Relaxed structures from a DFT study of these cases:
- a Ga vacancy with added 3 H near the interface of amorphous Al2O3 on amorphous InGaZnO4
- a Ga vacancy near the interface of amorphous Al2O3 on amorphous InGaZnO4

They can include metastable forms and reference structures, such as a clean host or a free molecule. Learned potentials proposed many of the starting structures, and made any amorphous part.

A periodic cell (Al52Ga19In20O158Zn20, net moment 1 μB), relaxed in r2SCAN:
269
Lattice="11 0 0 0 11 0 0 0 25.6374" pbc="T T T"
O 7.579 9.49 0.24
Ga 8.294 3.753 0.326
O 0.287 9.937 0.266
In 2.573 3.953 0.507
Zn 6.937 0.26 0.661
Zn 3.557 0.545 0.681
O 5.721 7.197 0.671
Ga 5.702 5.309 1.078
O 8.984 5.32 1.109
In 3.589 7.516 1.068
O 1.402 7.731 1.137
In 9.421 9.101 1.061
O 5.869 3.229 1.183
In 10.96 6.151 1.164
O 3.848 5.391 1.322
O 3.113 2.205 1.646
O 9.081 2.647 1.608
O 3.377 9.816 1.594
Zn 10.982 2.902 1.652
O 0.433 0.987 1.765
Zn 1.501 9.654 1.839
O 0.945 4.47 2.177
O 5.862 0.283 2.354
O 9.679 7.538 2.525
O 8.845 10.591 2.493
Ga 5.831 2.111 2.575
O 6.414 5.538 2.863
Zn 8.477 5.805 2.969
Ga 10.419 0.292 3.119
O 4.335 7.693 3.071
Ga 2.874 2.001 3.437
Zn 8.892 2.842 3.515
O 0.454 9.719 3.499
In 4.323 9.869 3.481
O 1.102 6.696 3.696
O 7.184 2.092 3.842
O 4.625 2.667 3.897
Ga 10.79 7.966 3.942
Zn 5.015 4.676 3.961
Ga 1.362 4.853 3.969
In 7.438 10.909 4.143
O 2.954 0.344 4.177
O 9.418 4.517 4.243
O 1.658 2.988 4.344
Zn 2.925 7.091 4.25
In 6.071 7.307 4.273
O 6.087 9.369 4.437
O 10.136 1.444 4.521
O 3.237 5.159 4.562
O 7.975 6.85 4.952
Zn 1.652 10.142 5.043
O 3.013 8.802 5.111
Ga 5.771 2.402 5.486
O 6.206 4.221 5.531
O 8.833 10.064 5.498
Zn 0.16 2.913 5.64
O 10.704 8.097 5.736
O 6.619 0.863 5.935
O 0.892 4.884 5.902
In 8.341 4.951 5.942
O 5.075 6.783 6.084
In 2.834 4.028 6.375
In 8.735 8.204 6.539
In 9.859 0.492 6.572
O 4.206 2.335 6.597
Zn 0.342 6.527 6.714
O 0.909 10.695 6.74
In 3.903 8.248 6.922
O 9.785 2.596 7.042
Zn 2.801 0.887 7.077
O 1.567 2.49 7.137
Zn 5.707 5.319 7.281
O 9.455 6.258 7.332
O 4.162 10.343 7.307
O 1.772 7.678 7.599
O 7.046 8.745 7.642
In 6.417 10.777 7.646
O 7.51 4.355 7.771
Ga 0.856 9.297 7.969
O 4.021 4.503 8.07
O 8.486 0.343 8.195
In 8.135 2.482 8.507
Ga 4.463 2.653 8.544
O 6.122 1.825 8.635
O 10.168 8.963 8.643
In 0.299 2.966 8.752
Zn 8.653 5.447 8.963
O 4.216 8.232 9.039
O 3.382 1.118 9.103
O 0.046 0.953 9.242
O 5.958 6.045 9.152
Ga 3.927 10.145 9.219
O 2.012 9.699 9.445
Zn 2.189 7.52 9.544
In 6.37 8.062 9.475
O 9.52 3.758 9.662
O 5.765 10.298 9.717
Zn 1.689 0.542 10.087
O 1.726 3.734 10.05
Ga 4.589 5.266 10.069
O 8.324 6.965 10.143
In 9.485 10.913 10.104
Ga 9.989 7.823 10.179
O 4.609 3.419 10.338
O 0.45 6.756 10.317
Zn 6.158 1.152 10.525
O 8.11 1.494 10.566
O 3.103 6.288 10.697
Ga 3.056 2.92 11.211
O 9.691 9.226 11.342
In 1.192 5.157 11.547
O 2.327 1.329 11.698
In 9.116 2.888 11.695
O 6.493 8.693 11.718
O 5.381 5.978 11.839
Zn 7.36 6.133 11.767
Ga 4.114 7.331 11.94
O 3.756 9.236 11.867
O 10.477 0.558 12.134
O 5.21 1.22 12.132
O 0.002 3.323 12.35
O 8.247 4.635 12.431
O 2.845 4.129 12.568
O 7.223 8.015 12.594
Zn 5.261 10.273 12.569
Ga 0.955 1.414 12.885
Ga 10.581 9.834 12.92
O 0.721 8.341 13.239
Ga 2.486 9.117 13.315
Zn 4.406 4.691 13.476
O 0.434 5.538 13.476
O 3.26 7.32 13.509
O 8.012 2.138 13.607
Ga 6.085 1.744 13.688
O 5.971 3.646 13.832
O 1.451 10.713 13.794
Al 7.722 4.078 14.043
Al 10.977 3.942 14.132
O 6.312 10.766 14.051
Al 0.622 6.981 14.416
O 9.572 10.126 14.44
O 0.576 2.229 14.455
O 9.347 3.816 14.911
In 9.293 1.165 14.998
O 7.375 5.603 15.011
O 3.099 9.254 15.105
O 4.068 5.606 15.276
O 10.097 7.261 15.267
Al 3.661 7.49 15.355
O 5.377 1.605 15.519
O 5.54 7.57 15.495
O 1.895 6.75 15.592
Al 1.868 10.417 15.622
Al 6.159 0.036 15.762
O 2.981 3.367 15.806
Al 9.773 8.981 15.777
O 0.627 4.251 15.927
Al 5.75 5.814 15.882
Al 2.39 5.053 16.023
Al 8.596 6.523 15.978
Al 1.329 2.505 16.129
O 7.836 0.348 16.331
O 2.144 0.973 16.304
O 8.206 8.286 16.318
O 0.372 9.638 16.34
Al 4.543 2.839 16.467
O 10.457 1.931 16.656
Al 9.737 3.642 16.739
O 5.67 4.203 16.813
O 5.469 9.812 16.809
Al 6.502 8.283 16.863
O 8.952 5.24 17.18
O 8.014 2.905 17.271
O 3.78 7.669 17.326
O 6.732 6.391 17.416
Al 7.235 4.461 17.63
O 2.648 10.169 17.708
O 2.398 5.238 17.805
Al 4.115 9.307 17.833
Al 7.843 1.251 17.858
O 4.194 1.999 17.975
O 1.492 2.622 18.063
Al 0.876 9.606 18.086
Al 2.561 1.055 18.16
Al 2.615 6.881 18.377
O 10.296 3.599 18.539
O 1.284 7.978 18.587
O 6.412 0.599 18.662
Al 10.827 1.844 18.663
Al 1.122 4.333 18.718
O 6.715 8.558 18.675
O 10.161 9.16 18.701
O 0.808 0.251 18.831
O 9.249 0.92 18.863
O 0.11 5.792 19.03
Al 7.191 6.873 19.154
Al 9.426 5.098 19.292
O 7.483 4.751 19.367
O 8.914 6.877 19.415
Al 10.645 7.504 19.364
Al 5.039 1.554 19.498
O 4.507 9.36 19.628
Al 9.431 10.384 19.714
Al 6.33 10.008 19.774
O 3.262 0.895 19.917
O 3.406 6.744 19.957
O 5.918 6.415 20.323
O 1.906 4.244 20.372
O 0.432 1.967 20.459
O 5.948 2.828 20.474
O 7.929 10.218 20.525
Al 0.946 0.243 20.731
Al 4.806 7.783 20.724
Al 6.153 4.655 20.784
O 5.509 0.374 20.89
O 2.013 9.778 20.875
O 9.754 4.719 21.004
Al 3.712 10.475 20.961
Al 2.939 5.496 21.1
O 0.059 7.521 21.093
O 10.391 10.468 21.142
Al 1.308 3.009 21.508
O 6.169 8.782 21.457
O 4.379 4.614 21.669
Al 6.572 1.669 21.822
Al 1.633 8.203 21.806
Al 0.041 5.801 21.854
O 3.593 8.267 22.01
Al 7.558 9.621 22.141
O 1.809 6.308 22.183
O 8.24 2.356 22.266
O 7.169 4.883 22.314
Al 8.839 4.201 22.424
O 2.709 2.475 22.521
O 0.991 0.527 22.553
O 0.465 4.003 22.663
O 3.844 10.93 22.781
Al 4.15 3.398 22.935
Al 10.592 10.285 22.903
O 6.963 0.113 23.01
O 9.036 9.098 23.004
O 5.604 2.411 23.144
O 9.784 5.943 23.148
Al 2.467 0.878 23.326
O 0.76 8.912 23.308
O 5.014 6.461 23.638
Al 4.142 7.936 23.634
Al 6.569 5.781 23.724
Al 5.334 10.843 23.747
Al 9.275 7.485 23.775
Al 8.697 1.733 23.88
O 9.991 0.549 24.221
O 9.311 3.544 24.216
O 7.576 7.181 24.205
Al 0.095 3.961 24.346
O 5.361 9.139 24.263
O 4.066 3.498 24.705
O 2.829 8.075 24.77
O 2.147 0.556 24.987
Al 5.712 2.655 25.03
Al 1.047 8.423 25.028
O 6.698 4.621 25.105
O 5.194 0.822 25.237
O 7.498 1.96 25.187
O 1.005 5.17 25.224
O 10.269 7.689 25.241
Al 6.56 8.238 25.212
O 0.585 2.6 25.362
Al 0.445 0.768 25.527

A periodic cell (Al52Ga19In20O158Zn20, charge +1), relaxed in r2SCAN:
269
Lattice="11 0 0 0 11 0 0 0 25.6374" pbc="T T T"
O 7.577 9.496 0.24
Ga 8.291 3.755 0.327
O 0.284 9.94 0.264
In 2.573 3.956 0.512
Zn 6.941 0.266 0.671
Zn 3.557 0.544 0.683
O 5.712 7.2 0.672
Ga 5.698 5.312 1.08
O 8.981 5.321 1.11
In 3.582 7.518 1.073
O 1.398 7.735 1.141
In 9.418 9.105 1.063
O 5.867 3.234 1.184
In 10.958 6.153 1.167
O 3.845 5.392 1.333
O 3.115 2.205 1.649
O 9.084 2.653 1.609
O 3.371 9.818 1.599
Zn 10.984 2.904 1.655
O 0.434 0.989 1.768
Zn 1.495 9.659 1.842
O 0.944 4.474 2.178
O 5.857 0.288 2.361
O 9.67 7.542 2.525
O 8.833 10.604 2.486
Ga 5.813 2.117 2.576
O 6.404 5.541 2.866
Zn 8.467 5.811 2.967
Ga 10.409 0.297 3.116
O 4.322 7.696 3.079
Ga 2.861 2.001 3.437
Zn 8.879 2.846 3.511
O 0.442 9.723 3.501
In 4.313 9.873 3.487
O 1.088 6.698 3.701
O 7.167 2.106 3.844
O 4.611 2.674 3.903
Zn 4.994 4.682 3.95
Ga 10.78 7.971 3.942
Ga 1.352 4.857 3.973
In 7.422 10.917 4.135
O 2.947 0.348 4.188
O 9.409 4.52 4.243
O 1.648 2.993 4.345
Zn 2.908 7.097 4.253
In 6.053 7.31 4.277
O 6.075 9.374 4.447
O 10.126 1.45 4.519
O 3.225 5.166 4.574
O 7.958 6.846 4.946
Zn 1.639 10.148 5.043
O 2.998 8.805 5.12
Ga 5.759 2.408 5.484
O 6.186 4.232 5.534
O 8.819 10.068 5.484
Zn 0.148 2.917 5.633
O 10.684 8.098 5.739
O 6.62 0.879 5.941
O 0.879 4.885 5.91
In 8.331 4.95 5.938
O 5.064 6.789 6.1
In 2.823 4.024 6.377
In 8.706 8.205 6.509
In 9.844 0.498 6.557
O 4.204 2.336 6.612
Zn 0.32 6.528 6.714
O 0.893 10.698 6.741
In 3.879 8.248 6.93
O 9.77 2.605 7.037
Zn 2.791 0.884 7.081
O 1.558 2.487 7.134
Zn 5.691 5.309 7.27
O 9.427 6.267 7.337
O 4.163 10.34 7.321
O 1.747 7.686 7.607
O 7.034 8.746 7.63
In 6.403 10.772 7.634
O 7.485 4.348 7.766
Ga 0.839 9.309 7.974
O 4.009 4.497 8.085
O 8.472 0.344 8.183
In 8.121 2.474 8.5
Ga 4.451 2.635 8.559
O 6.111 1.806 8.665
In 0.28 2.971 8.736
O 10.155 8.994 8.676
Zn 8.616 5.447 8.958
O 3.371 1.102 9.11
O 5.925 6.038 9.139
O 4.199 8.234 9.052
O 0.036 0.962 9.232
Ga 3.916 10.146 9.235
In 6.344 8.052 9.449
O 1.995 9.699 9.457
O 9.494 3.768 9.647
Zn 2.146 7.532 9.552
O 5.776 10.27 9.736
O 1.695 3.759 10.036
Ga 4.538 5.257 10.035
Zn 1.663 0.542 10.105
O 8.264 6.967 10.137
In 9.486 10.896 10.078
Ga 9.935 7.819 10.171
O 0.405 6.77 10.326
O 4.579 3.412 10.351
Zn 6.178 1.116 10.536
O 8.126 1.48 10.576
O 3.074 6.297 10.686
Ga 3.003 2.951 11.204
O 9.552 9.196 11.345
In 1.148 5.167 11.542
O 2.341 1.34 11.696
In 9.11 2.916 11.671
O 5.349 5.966 11.828
Zn 7.319 6.13 11.779
O 6.399 8.645 11.822
Ga 4.097 7.337 11.917
O 3.765 9.26 11.864
O 10.581 0.462 12.092
O 5.236 1.188 12.154
O 10.983 3.339 12.342
O 8.242 4.65 12.428
O 2.818 4.155 12.569
O 7.225 8.013 12.624
Zn 5.263 10.263 12.601
Ga 1.01 1.327 12.931
Ga 10.492 9.769 12.879
O 0.719 8.378 13.234
Ga 2.497 9.15 13.333
Zn 4.408 4.694 13.446
O 0.417 5.555 13.473
O 3.248 7.342 13.494
O 8.027 2.142 13.601
Ga 6.114 1.756 13.695
O 5.978 3.654 13.823
O 1.575 10.744 13.86
Al 7.734 4.088 14.041
O 6.349 10.754 14.049
Al 10.976 3.943 14.114
O 0.55 2.212 14.445
Al 0.631 6.999 14.403
O 9.58 10.138 14.436
O 9.351 3.818 14.912
In 9.326 1.184 14.996
O 7.39 5.613 15.005
O 3.143 9.242 15.123
O 4.08 5.617 15.255
O 10.112 7.28 15.262
Al 3.671 7.489 15.345
O 5.387 1.602 15.505
O 5.559 7.575 15.483
O 1.904 6.757 15.578
Al 1.932 10.417 15.67
Al 6.18 0.04 15.767
O 2.99 3.375 15.792
Al 9.792 8.998 15.78
O 0.637 4.253 15.904
Al 5.763 5.813 15.869
Al 2.394 5.058 16.007
Al 8.615 6.534 15.966
Al 1.333 2.512 16.122
O 7.855 0.366 16.323
O 2.165 0.996 16.319
O 8.222 8.295 16.318
O 0.391 9.653 16.34
Al 4.551 2.842 16.453
O 10.473 1.946 16.666
Al 9.746 3.656 16.738
O 5.684 4.205 16.795
O 5.489 9.812 16.806
Al 6.521 8.285 16.868
O 8.966 5.258 17.177
O 8.028 2.919 17.275
O 3.804 7.665 17.321
O 6.733 6.397 17.412
Al 7.243 4.473 17.624
O 2.659 10.167 17.681
O 2.39 5.25 17.792
Al 4.13 9.308 17.826
Al 7.857 1.263 17.856
O 4.212 2.013 17.967
O 1.504 2.637 18.066
Al 0.882 9.617 18.083
Al 2.576 1.076 18.16
Al 2.627 6.888 18.368
O 10.31 3.617 18.538
O 1.288 7.981 18.574
O 6.426 0.605 18.653
Al 10.84 1.853 18.659
Al 1.136 4.333 18.722
O 6.728 8.56 18.677
O 10.167 9.17 18.697
O 0.828 0.259 18.829
O 9.262 0.929 18.861
O 0.122 5.799 19.063
Al 7.194 6.873 19.157
Al 9.425 5.098 19.301
Al 10.649 7.518 19.348
O 7.49 4.769 19.362
O 8.926 6.884 19.418
Al 5.056 1.566 19.488
O 4.513 9.367 19.621
Al 9.435 10.394 19.714
Al 6.339 10.013 19.773
O 3.276 0.909 19.905
O 3.41 6.75 19.952
O 5.92 6.421 20.324
O 1.91 4.25 20.375
O 0.437 1.973 20.457
O 5.958 2.838 20.471
O 7.936 10.228 20.527
Al 0.954 0.248 20.729
Al 4.81 7.792 20.725
Al 6.152 4.662 20.788
O 5.516 0.383 20.882
O 2.031 9.789 20.871
O 9.75 4.718 21.011
Al 3.729 10.498 20.953
Al 2.948 5.501 21.093
O 0.08 7.521 21.082
O 10.406 10.457 21.136
Al 1.313 3.01 21.513
O 6.17 8.793 21.452
O 4.379 4.617 21.668
Al 6.573 1.675 21.824
Al 1.658 8.227 21.816
Al 0.038 5.785 21.868
O 3.595 8.258 22.015
Al 7.559 9.628 22.143
O 1.802 6.32 22.165
O 8.24 2.357 22.267
O 7.168 4.889 22.315
Al 8.828 4.194 22.429
O 0.995 0.534 22.549
O 2.713 2.478 22.522
O 0.476 4.017 22.665
O 3.851 10.936 22.775
Al 4.151 3.404 22.94
Al 10.594 10.292 22.904
O 6.963 0.119 23.011
O 9.04 9.101 22.999
O 5.606 2.418 23.145
O 9.78 5.958 23.143
Al 2.471 0.879 23.326
O 0.762 8.916 23.303
O 5.01 6.457 23.637
Al 4.145 7.935 23.642
Al 6.567 5.785 23.729
Al 9.268 7.493 23.782
Al 5.336 10.845 23.752
Al 8.696 1.733 23.882
O 9.993 0.552 24.216
O 9.313 3.549 24.212
O 7.571 7.188 24.209
Al 0.098 3.959 24.35
O 5.36 9.141 24.264
O 4.065 3.502 24.708
O 2.824 8.072 24.769
O 2.148 0.553 24.985
Al 5.711 2.658 25.033
Al 1.044 8.425 25.031
O 6.698 4.625 25.107
O 5.196 0.826 25.241
O 7.499 1.966 25.19
O 1.004 5.173 25.224
O 10.268 7.694 25.242
Al 6.557 8.243 25.22
O 0.587 2.6 25.363
Al 0.448 0.769 25.53

A periodic cell (Al52Ga19In20O158Zn20, charge +1), relaxed in r2SCAN:
269
Lattice="11 0 0 0 11 0 0 0 25.6374" pbc="T T T"
O 7.582 9.486 0.231
O 0.292 9.928 0.247
Ga 8.312 3.758 0.316
In 2.588 3.954 0.505
Zn 6.955 0.258 0.669
Zn 3.562 0.547 0.685
O 5.727 7.192 0.674
In 9.426 9.099 1.04
Ga 5.71 5.306 1.078
O 8.996 5.324 1.112
In 3.6 7.519 1.07
O 1.411 7.732 1.141
O 5.861 3.234 1.176
In 10.972 6.149 1.169
O 3.855 5.392 1.334
O 9.105 2.655 1.596
Zn 0.006 2.901 1.639
O 3.374 9.824 1.612
O 0.443 0.981 1.748
O 3.115 2.203 1.659
Zn 1.496 9.664 1.827
O 0.966 4.467 2.178
O 5.859 0.291 2.365
O 8.83 10.614 2.45
O 9.674 7.556 2.521
Ga 5.821 2.125 2.571
O 6.421 5.544 2.868
Zn 8.483 5.823 2.965
Ga 10.4 0.309 3.088
O 4.339 7.698 3.081
Ga 2.869 2.016 3.449
Zn 8.888 2.881 3.491
O 0.443 9.743 3.488
In 4.303 9.881 3.501
O 1.073 6.699 3.69
O 7.189 2.119 3.818
O 4.622 2.695 3.898
Ga 10.782 7.993 3.933
Zn 5.016 4.698 3.961
Ga 1.372 4.864 3.969
In 7.403 10.918 4.085
O 2.954 0.373 4.226
Zn 2.891 7.114 4.204
O 9.436 4.536 4.25
In 6.069 7.312 4.283
O 1.671 3.014 4.372
O 10.15 1.481 4.486
O 6.065 9.373 4.457
O 3.249 5.201 4.589
O 7.986 6.868 4.938
Zn 1.619 10.17 5.045
O 2.97 8.809 5.093
O 8.814 10.085 5.429
Ga 5.762 2.44 5.472
O 6.231 4.24 5.542
Zn 0.158 2.974 5.648
O 10.725 8.156 5.735
O 6.57 0.877 5.874
O 0.905 4.925 5.91
In 8.36 4.978 5.948
O 5.14 6.809 6.155
In 2.832 4.096 6.412
In 9.815 0.554 6.464
In 8.735 8.234 6.49
O 4.195 2.416 6.611
Zn 0.36 6.572 6.707
O 0.864 10.75 6.746
In 3.882 8.267 6.886
Zn 2.782 0.933 7.029
O 9.757 2.658 7.019
O 1.555 2.544 7.166
O 4.135 10.381 7.236
Zn 5.752 5.339 7.312
O 9.483 6.305 7.309
O 1.771 7.706 7.611
O 7.084 8.796 7.622
In 6.398 10.818 7.582
O 7.497 4.504 7.819
Ga 0.837 9.314 7.933
O 8.466 0.42 8.096
O 4.077 4.599 8.117
In 8.126 2.573 8.503
Ga 4.452 2.661 8.541
O 6.136 1.897 8.601
O 10.158 9.042 8.671
In 0.283 3.007 8.778
Zn 8.767 5.536 8.983
O 4.265 8.268 8.975
O 3.356 1.128 9.066
Ga 3.93 10.184 9.142
In 6.397 8.132 9.438
O 2.026 9.716 9.396
O 10.996 1.063 9.459
O 6.025 6.058 9.559
Zn 2.231 7.61 9.585
O 5.756 10.393 9.622
O 9.503 3.8 9.65
In 9.397 10.877 9.934
O 1.732 3.823 10.026
Zn 1.69 0.515 10.064
Ga 4.458 5.223 10.072
O 8.382 7.053 10.161
O 4.538 3.367 10.327
O 0.473 6.83 10.325
Ga 10.027 7.912 10.254
Zn 6.153 1.199 10.502
O 8.116 1.477 10.538
O 3.132 6.379 10.732
Ga 2.968 2.917 11.191
O 9.894 9.418 11.344
Zn 7.1 5.916 11.462
O 6.537 8.855 11.533
In 1.161 5.227 11.552
O 2.253 1.322 11.684
In 9.118 2.828 11.735
O 3.742 9.192 11.895
O 5.176 5.597 12.025
O 5.199 1.217 12.114
Ga 4.231 7.271 12.074
O 10.94 3.484 12.307
O 8.084 4.582 12.339
O 6.266 7.706 12.254
Zn 5.244 10.26 12.501
O 2.798 4.12 12.561
O 10.277 0.782 12.706
Ga 1.01 1.393 13
Ga 10.6 9.882 13.044
O 0.725 8.353 13.297
Ga 2.501 9.076 13.328
Zn 4.326 4.612 13.542
O 0.538 5.597 13.52
O 7.923 2.172 13.627
O 3.245 7.283 13.564
Ga 6.043 1.725 13.693
O 1.442 10.7 13.828
O 5.907 3.621 13.929
Al 7.699 4.079 14.02
O 6.285 10.746 14.014
Al 0.03 4.011 14.106
O 0.976 2.519 14.364
Al 0.663 7.011 14.49
O 9.497 9.972 14.504
O 9.382 3.868 14.823
In 9.242 1.056 14.862
O 7.37 5.57 15.026
O 3.129 9.251 15.111
O 4.064 5.595 15.317
O 10.133 7.21 15.342
Al 3.673 7.48 15.386
O 5.337 1.553 15.513
O 5.553 7.546 15.506
O 1.916 6.775 15.685
Al 1.902 10.391 15.667
Al 6.145 10.991 15.741
O 3.013 3.39 15.878
Al 5.753 5.779 15.902
Al 9.787 8.914 15.868
O 0.614 4.282 16.022
Al 8.614 6.47 15.977
Al 1.367 2.52 16.115
Al 2.392 5.063 16.078
O 7.815 0.315 16.287
O 2.161 0.969 16.301
O 10.478 1.907 16.447
O 8.213 8.216 16.364
O 0.402 9.601 16.354
Al 4.562 2.815 16.484
Al 9.771 3.613 16.663
O 5.689 4.162 16.826
O 5.487 9.781 16.817
Al 6.512 8.242 16.887
O 8.039 2.866 17.223
O 8.952 5.194 17.184
O 6.711 6.353 17.44
O 3.818 7.658 17.351
Al 7.257 4.412 17.623
O 2.662 10.146 17.695
Al 7.861 1.217 17.809
Al 4.138 9.297 17.849
O 2.429 5.222 17.855
O 4.211 1.959 17.98
O 1.486 2.582 18.063
Al 0.894 9.575 18.094
Al 2.575 1.033 18.155
Al 2.644 6.871 18.39
O 10.296 3.54 18.504
O 1.296 7.947 18.604
O 6.443 0.582 18.661
Al 10.85 1.815 18.69
Al 1.123 4.301 18.694
O 6.731 8.532 18.693
O 10.161 9.121 18.675
O 0.824 0.219 18.834
O 9.283 0.876 18.8
O 0.099 5.751 19.015
Al 7.194 6.84 19.157
Al 9.417 5.041 19.272
Al 10.643 7.466 19.339
O 7.493 4.703 19.365
O 8.921 6.836 19.418
Al 5.062 1.528 19.5
O 4.524 9.345 19.636
Al 9.446 10.357 19.695
Al 6.352 9.991 19.777
O 3.267 0.873 19.92
O 3.426 6.734 19.972
O 5.934 6.388 20.335
O 1.893 4.227 20.367
O 0.436 1.937 20.468
O 5.953 2.805 20.48
O 7.951 10.215 20.527
Al 0.972 0.212 20.729
Al 4.829 7.764 20.736
Al 6.161 4.627 20.783
O 5.524 0.352 20.89
O 2.036 9.749 20.869
O 9.762 4.68 20.992
Al 3.733 10.458 20.965
Al 2.951 5.467 21.084
O 0.083 7.476 21.07
O 10.417 10.425 21.122
Al 1.316 2.988 21.508
O 6.19 8.766 21.459
O 4.381 4.588 21.664
Al 6.58 1.649 21.825
Al 1.663 8.188 21.805
Al 0.046 5.752 21.854
O 3.61 8.25 22.018
Al 7.574 9.611 22.142
O 1.813 6.292 22.163
O 8.248 2.336 22.265
O 7.175 4.861 22.313
Al 8.837 4.171 22.416
O 1.006 0.495 22.549
O 2.714 2.455 22.52
O 0.481 3.994 22.661
O 3.859 10.915 22.782
Al 4.156 3.377 22.934
Al 10.603 10.263 22.893
O 6.975 0.1 23.015
O 9.054 9.082 22.997
O 5.611 2.392 23.147
O 9.788 5.93 23.132
Al 2.479 0.858 23.324
O 0.767 8.881 23.293
O 5.023 6.444 23.638
Al 4.156 7.921 23.641
Al 6.58 5.769 23.72
Al 9.284 7.469 23.772
Al 5.345 10.831 23.756
Al 8.701 1.716 23.881
O 10.001 0.536 24.209
O 9.321 3.533 24.209
O 7.585 7.171 24.202
Al 0.105 3.952 24.344
O 5.368 9.127 24.267
O 4.074 3.489 24.703
O 2.837 8.062 24.77
O 2.158 0.543 24.986
Al 5.721 2.645 25.03
Al 1.055 8.408 25.022
O 6.715 4.617 25.107
O 5.205 0.812 25.247
O 7.507 1.954 25.192
O 1.011 5.164 25.223
O 10.281 7.674 25.235
Al 6.57 8.227 25.211
O 0.6 2.591 25.35
Al 0.454 0.76 25.512
